Relaxed structures: Pnma TiSi(001) on P63mc AlN(0001)A

3 cells of TiSi(001) on 8 of AlN(0001)A, with [100] along [11-20]; the film is strained by −1.3% and −4.6% in the plane and +1.3% along its normal. The learned potential PET-MAD placed the film on the substrate, for up to three pairs of terminations. DFT then relaxed up to 6 Å on each side of the interface, with the rest of the substrate held and the rest of the film rigid, and the same atoms of each slab alone.

The interface (72 Al, 72 N, 30 Si and 30 Ti atoms), relaxed in r2SCAN+rVV10:
204
Lattice="6.2031 0 0 0 10.7442 0 0 0 48" pbc="T T F"
N 1.55 0.866 6.89
N 3.122 3.594 6.887
N 6.178 3.592 6.89
N 4.652 6.238 6.89
N 0.02 8.966 6.887
N 3.076 8.964 6.89
Al 4.651 4.475 7.337
Al 1.549 9.847 7.337
Al 0.213 1.912 7.423
Al 2.885 1.915 7.422
Al 1.548 4.227 7.422
Al 3.315 7.284 7.423
Al 5.987 7.287 7.422
Al 4.65 9.599 7.422
N 3.123 1.777 9.276
N 6.18 1.777 9.277
N 1.55 4.501 9.276
N 4.652 4.476 9.305
N 0.022 7.149 9.276
N 3.079 7.149 9.277
N 1.55 9.848 9.305
N 4.652 9.873 9.276
Al 1.55 0.866 9.851
Al 4.651 0.894 9.877
Al 3.126 3.595 9.851
Al 6.177 3.595 9.851
Al 4.652 6.238 9.851
Al 1.55 6.266 9.877
Al 0.024 8.967 9.851
Al 3.076 8.967 9.851
N 1.551 0.895 11.748
N 4.652 0.895 11.748
N 0 3.581 11.748
N 3.102 3.581 11.748
N 1.551 6.267 11.748
N 4.652 6.267 11.748
N 0 8.954 11.748
N 3.102 8.954 11.748
Al 0 1.791 12.337
Al 3.102 1.791 12.337
Al 1.551 4.477 12.337
Al 4.652 4.477 12.337
Al 0 7.163 12.337
Al 3.102 7.163 12.337
Al 1.551 9.849 12.337
Al 4.652 9.849 12.337
N 0 1.791 14.234
N 3.102 1.791 14.234
N 1.551 4.477 14.234
N 4.652 4.477 14.234
N 0 7.163 14.234
N 3.102 7.163 14.234
N 1.551 9.849 14.234
N 4.652 9.849 14.234
Al 1.551 0.895 14.823
Al 4.652 0.895 14.823
Al 0 3.581 14.823
Al 3.102 3.581 14.823
Al 1.551 6.267 14.823
Al 4.652 6.267 14.823
Al 0 8.954 14.823
Al 3.102 8.954 14.823
N 1.551 0.895 16.72
N 4.652 0.895 16.72
N 0 3.581 16.72
N 3.102 3.581 16.72
N 1.551 6.267 16.72
N 4.652 6.267 16.72
N 0 8.954 16.72
N 3.102 8.954 16.72
Al 0 1.791 17.309
Al 3.102 1.791 17.309
Al 1.551 4.477 17.309
Al 4.652 4.477 17.309
Al 0 7.163 17.309
Al 3.102 7.163 17.309
Al 1.551 9.849 17.309
Al 4.652 9.849 17.309
N 0 1.791 19.206
N 3.102 1.791 19.206
N 1.551 4.477 19.206
N 4.652 4.477 19.206
N 0 7.163 19.206
N 3.102 7.163 19.206
N 1.551 9.849 19.206
N 4.652 9.849 19.206
Al 1.551 0.895 19.794
Al 4.652 0.895 19.794
Al 0 3.581 19.794
Al 3.102 3.581 19.794
Al 1.551 6.267 19.794
Al 4.652 6.267 19.794
Al 0 8.954 19.794
Al 3.102 8.954 19.794
N 1.551 0.895 21.692
N 4.652 0.895 21.692
N 0 3.581 21.692
N 3.102 3.581 21.692
N 1.551 6.267 21.692
N 4.652 6.267 21.692
N 0 8.954 21.692
N 3.102 8.954 21.692
Al 0 1.791 22.28
Al 3.102 1.791 22.28
Al 1.551 4.477 22.28
Al 4.652 4.477 22.28
Al 0 7.163 22.28
Al 3.102 7.163 22.28
Al 1.551 9.849 22.28
Al 4.652 9.849 22.28
N 0.018 1.8 24.194
N 3.123 1.814 24.179
N 1.552 4.48 24.191
N 4.639 4.494 24.195
N 3.077 7.169 24.183
N 6.185 7.156 24.184
N 4.66 9.842 24.164
N 1.567 9.862 24.178
Al 4.66 0.885 24.734
Al 0.014 8.953 24.733
Al 1.589 0.91 24.754
Al 3.098 3.596 24.804
Al 6.194 3.608 24.758
Al 1.532 6.269 24.785
Al 4.619 6.286 24.791
Al 3.113 8.954 24.762
N 4.69 0.857 26.611
N 0.046 8.962 26.614
N 1.632 0.932 26.664
N 6.167 3.612 26.661
N 1.49 6.267 26.692
N 4.559 6.319 26.706
N 3.128 8.971 26.67
N 3.091 3.605 26.751
Al 0.032 1.794 27.119
Al 4.708 9.828 27.242
Al 1.572 9.884 27.204
Al 3.201 1.793 27.313
Al 1.5 4.495 27.321
Al 4.642 4.532 27.318
Al 6.124 7.193 27.292
Al 2.993 7.204 27.353
N 6.157 1.719 28.944
N 2.407 7.5 29.153
Si 4.449 1.707 29.627
Si 2.261 9.174 29.634
Si 5.199 8.843 29.698
Si 4.968 5.232 29.774
Ti 0.433 0.159 30.003
Ti 0.398 3.316 30.001
Ti 0.664 6.926 30.003
Ti 3.627 7.095 30.922
Si 2.067 1.684 31.114
Si 1.962 5.157 31.053
Ti 3.732 10.517 31.149
Ti 3.759 3.515 31.24
Ti 5.836 8.837 32.279
Ti 5.805 1.655 32.386
Ti 5.823 5.234 32.362
Si 1.425 7.067 32.418
Si 1.376 3.445 32.542
Si 1.424 10.587 32.465
Si 4.491 7.051 33.511
Si 4.506 3.462 33.624
Si 4.504 10.6 33.589
Ti 2.726 1.666 33.691
Ti 2.722 5.252 33.676
Ti 2.72 8.824 33.688
Ti 0.632 7.042 34.916
Ti 0.628 10.618 34.939
Si 5.069 1.668 35.025
Ti 0.62 3.465 34.964
Si 5.069 5.249 35.025
Si 5.069 8.83 35.025
Si 1.968 1.667 36.113
Si 1.968 5.249 36.113
Si 1.968 8.83 36.113
Ti 3.723 3.463 36.188
Ti 3.723 7.044 36.188
Ti 3.723 10.626 36.188
Ti 5.851 1.669 37.473
Si 1.401 3.46 37.522
Ti 5.851 5.25 37.473
Si 1.401 7.041 37.522
Ti 5.851 8.832 37.473
Si 1.401 10.623 37.522
Si 4.513 3.461 38.64
Si 4.513 7.042 38.64
Si 4.513 10.624 38.64
Ti 2.75 1.669 38.682
Ti 2.75 5.25 38.682
Ti 2.75 8.831 38.682
Ti 0.639 3.461 39.943
Ti 0.639 7.042 39.943
Ti 0.639 10.623 39.943
Si 5.097 1.672 40.2
Si 5.097 5.253 40.2
Si 5.097 8.834 40.2
Ti 3.548 3.462 41.073
Ti 3.548 7.043 41.073
Ti 3.548 10.624 41.073
Si 1.877 1.671 41.174
Si 1.877 5.253 41.174
Si 1.877 8.834 41.174

The strained slab of Pnma TiSi(001) alone (30 Si and 30 Ti atoms), relaxed in r2SCAN+rVV10:
60
Lattice="6.2031 0 0 0 10.7442 0 0 0 25.6" pbc="T T F"
Si 5.011 1.769 7.133
Si 5.011 5.35 7.133
Si 5.01 8.931 7.133
Ti 0.476 3.559 7.239
Ti 0.476 7.141 7.239
Ti 0.476 10.722 7.239
Si 2.008 1.769 8.131
Si 2.008 5.35 8.131
Si 2.008 8.931 8.131
Ti 3.806 3.559 8.42
Ti 3.806 7.141 8.42
Ti 3.806 10.722 8.42
Ti 5.877 1.768 9.656
Si 1.446 3.559 9.681
Ti 5.877 5.35 9.656
Si 1.446 7.141 9.681
Ti 5.877 8.931 9.656
Si 1.446 10.722 9.681
Si 4.54 3.559 10.842
Si 4.54 7.14 10.842
Si 4.54 10.722 10.842
Ti 2.773 1.768 10.861
Ti 2.773 5.35 10.861
Ti 2.773 8.931 10.861
Ti 0.677 3.559 12.159
Ti 0.677 7.14 12.159
Ti 0.677 10.722 12.159
Si 5.114 1.768 12.256
Si 5.114 5.349 12.256
Si 5.114 8.931 12.256
Si 2.013 1.768 13.344
Si 2.013 5.349 13.344
Si 2.013 8.931 13.344
Ti 3.768 3.563 13.419
Ti 3.768 7.145 13.419
Ti 3.768 10.726 13.419
Ti 5.896 1.77 14.704
Ti 5.896 5.351 14.704
Ti 5.896 8.932 14.704
Si 1.445 3.561 14.753
Si 1.445 7.142 14.753
Si 1.445 10.723 14.753
Ti 2.795 1.769 15.913
Si 4.558 3.561 15.871
Ti 2.795 5.35 15.913
Si 4.558 7.143 15.871
Ti 2.795 8.932 15.913
Si 4.558 10.724 15.871
Ti 0.684 3.561 17.174
Ti 0.684 7.143 17.174
Ti 0.684 10.724 17.174
Si 5.142 1.772 17.432
Si 5.142 5.354 17.432
Si 5.142 8.935 17.432
Ti 3.593 3.562 18.305
Ti 3.593 7.144 18.305
Ti 3.593 10.725 18.305
Si 1.922 1.772 18.405
Si 1.922 5.353 18.405
Si 1.922 8.935 18.405

The interface (72 Al, 72 N, 30 Si and 30 Ti atoms), relaxed in r2SCAN+rVV10:
204
Lattice="6.2031 0 0 0 10.7442 0 0 0 48" pbc="T T F"
Al 4.652 2.683 6.795
Al 1.55 8.056 6.795
N 4.652 1.018 7.636
N 3.21 3.516 7.639
N 6.093 3.517 7.64
N 1.55 6.39 7.636
N 0.108 8.888 7.639
N 2.991 8.889 7.64
N 1.548 0.893 7.881
N 4.65 6.265 7.881
Al 1.549 4.474 8.038
Al 4.651 9.846 8.038
Al 0.085 1.739 8.397
Al 3.015 1.738 8.396
Al 4.651 4.575 8.396
Al 3.187 7.111 8.397
Al 6.117 7.11 8.396
Al 1.55 9.947 8.396
N 1.549 4.475 10.054
N 4.651 9.847 10.054
N 3.11 1.794 10.26
N 6.194 1.795 10.26
N 4.651 4.465 10.26
N 0.009 7.166 10.26
N 3.092 7.167 10.26
N 1.549 9.837 10.26
Al 1.55 0.893 10.814
Al 4.651 0.88 10.796
Al 0.01 3.589 10.796
Al 3.088 3.586 10.794
Al 1.55 6.252 10.796
Al 4.652 6.265 10.814
Al 3.112 8.961 10.796
Al 6.19 8.958 10.794
N 1.551 0.895 12.69
N 4.652 0.895 12.69
N 0 3.581 12.69
N 3.102 3.581 12.69
N 1.551 6.267 12.69
N 4.652 6.267 12.69
N 0 8.954 12.69
N 3.102 8.954 12.69
Al 0 1.791 13.279
Al 3.102 1.791 13.279
Al 1.551 4.477 13.279
Al 4.652 4.477 13.279
Al 0 7.163 13.279
Al 3.102 7.163 13.279
Al 1.551 9.849 13.279
Al 4.652 9.849 13.279
N 0 1.791 15.176
N 3.102 1.791 15.176
N 1.551 4.477 15.176
N 4.652 4.477 15.176
N 0 7.163 15.176
N 3.102 7.163 15.176
N 1.551 9.849 15.176
N 4.652 9.849 15.176
Al 1.551 0.895 15.765
Al 4.652 0.895 15.765
Al 0 3.581 15.765
Al 3.102 3.581 15.765
Al 1.551 6.267 15.765
Al 4.652 6.267 15.765
Al 0 8.954 15.765
Al 3.102 8.954 15.765
N 1.551 0.895 17.662
N 4.652 0.895 17.662
N 0 3.581 17.662
N 3.102 3.581 17.662
N 1.551 6.267 17.662
N 4.652 6.267 17.662
N 0 8.954 17.662
N 3.102 8.954 17.662
Al 0 1.791 18.251
Al 3.102 1.791 18.251
Al 1.551 4.477 18.251
Al 4.652 4.477 18.251
Al 0 7.163 18.251
Al 3.102 7.163 18.251
Al 1.551 9.849 18.251
Al 4.652 9.849 18.251
N 0 1.791 20.148
N 3.102 1.791 20.148
N 1.551 4.477 20.148
N 4.652 4.477 20.148
N 0 7.163 20.148
N 3.102 7.163 20.148
N 1.551 9.849 20.148
N 4.652 9.849 20.148
Al 1.551 0.895 20.736
Al 4.652 0.895 20.736
Al 0 3.581 20.736
Al 3.102 3.581 20.736
Al 1.551 6.267 20.736
Al 4.652 6.267 20.736
Al 0 8.954 20.736
Al 3.102 8.954 20.736
N 1.551 0.895 22.634
N 4.652 0.895 22.634
N 0 3.581 22.634
N 3.102 3.581 22.634
N 1.551 6.267 22.634
N 4.652 6.267 22.634
N 0 8.954 22.634
N 3.102 8.954 22.634
Al 0 1.782 23.226
Al 3.102 1.79 23.23
Al 1.556 4.473 23.207
Al 4.648 4.477 23.207
Al 3.107 7.167 23.211
Al 6.199 7.174 23.23
Al 4.65 9.851 23.24
Al 1.548 9.847 23.253
N 0.009 1.78 25.121
N 3.095 1.803 25.124
N 1.56 4.471 25.095
N 4.647 4.476 25.093
N 3.115 7.156 25.089
N 6.192 7.192 25.141
N 4.632 9.861 25.128
N 1.534 9.855 25.181
Al 6.197 3.584 25.64
Al 1.557 6.272 25.635
Al 1.563 0.916 25.715
Al 3.114 3.589 25.716
Al 4.649 6.254 25.69
Al 4.642 0.896 25.77
Al 3.117 8.932 25.758
Al 6.143 8.99 25.79
N 6.183 3.612 27.512
N 1.549 6.251 27.503
N 4.655 1.062 27.583
N 4.655 6.226 27.59
N 3.035 8.813 27.593
N 1.6 0.921 27.694
N 3.126 3.624 27.65
N 6.194 8.97 27.726
Al 1.644 9.821 27.992
Al 3.125 7.114 28.121
Al 6.186 7.137 28.14
Al 3.18 1.818 28.224
Al 6.174 1.789 28.152
Ti 1.492 4.466 28.27
Al 4.688 4.495 28.359
Si 5.819 9.646 29.512
Ti 1.508 0.619 30.203
Si 0.519 2.98 30.324
Si 0.435 5.85 30.298
Ti 1.584 8.182 30.323
Si 3.004 6.064 30.848
Si 3.444 9.782 30.844
Si 3.004 2.656 30.96
Ti 5.039 1.035 31.105
Ti 5.023 7.774 31.224
Ti 4.917 4.379 31.369
Si 2.736 0.768 32.505
Si 2.744 7.983 32.548
Si 2.598 4.391 32.578
Ti 0.895 9.739 32.559
Ti 0.927 2.529 32.71
Ti 0.92 6.231 32.695
Si 5.706 0.792 33.696
Si 5.739 4.38 33.743
Si 5.709 7.97 33.726
Ti 3.95 2.613 33.781
Ti 3.959 6.148 33.791
Ti 3.991 9.758 33.793
Ti 1.874 0.8 35.037
Ti 1.873 7.967 35.049
Ti 1.864 4.38 35.087
Si 0.094 2.591 35.171
Si 0.094 6.173 35.171
Si 0.094 9.754 35.171
Ti 4.951 0.805 36.333
Si 3.196 2.591 36.258
Ti 4.951 4.386 36.333
Si 3.196 6.172 36.258
Ti 4.951 7.968 36.333
Si 3.196 9.754 36.258
Ti 0.876 2.593 37.618
Ti 0.876 6.174 37.618
Ti 0.876 9.755 37.618
Si 2.628 0.802 37.667
Si 2.628 4.384 37.667
Si 2.628 7.965 37.667
Si 5.741 0.803 38.785
Ti 3.978 2.592 38.827
Si 5.741 4.385 38.785
Ti 3.978 6.174 38.827
Si 5.741 7.966 38.785
Ti 3.978 9.755 38.827
Ti 1.867 0.803 40.089
Ti 1.867 4.385 40.089
Ti 1.867 7.966 40.089
Si 0.122 2.595 40.346
Si 0.122 6.177 40.346
Si 0.122 9.758 40.346
Ti 4.776 0.804 41.219
Ti 4.776 4.386 41.219
Ti 4.776 7.967 41.219
Si 3.105 2.595 41.32
Si 3.105 6.176 41.32
Si 3.105 9.758 41.32
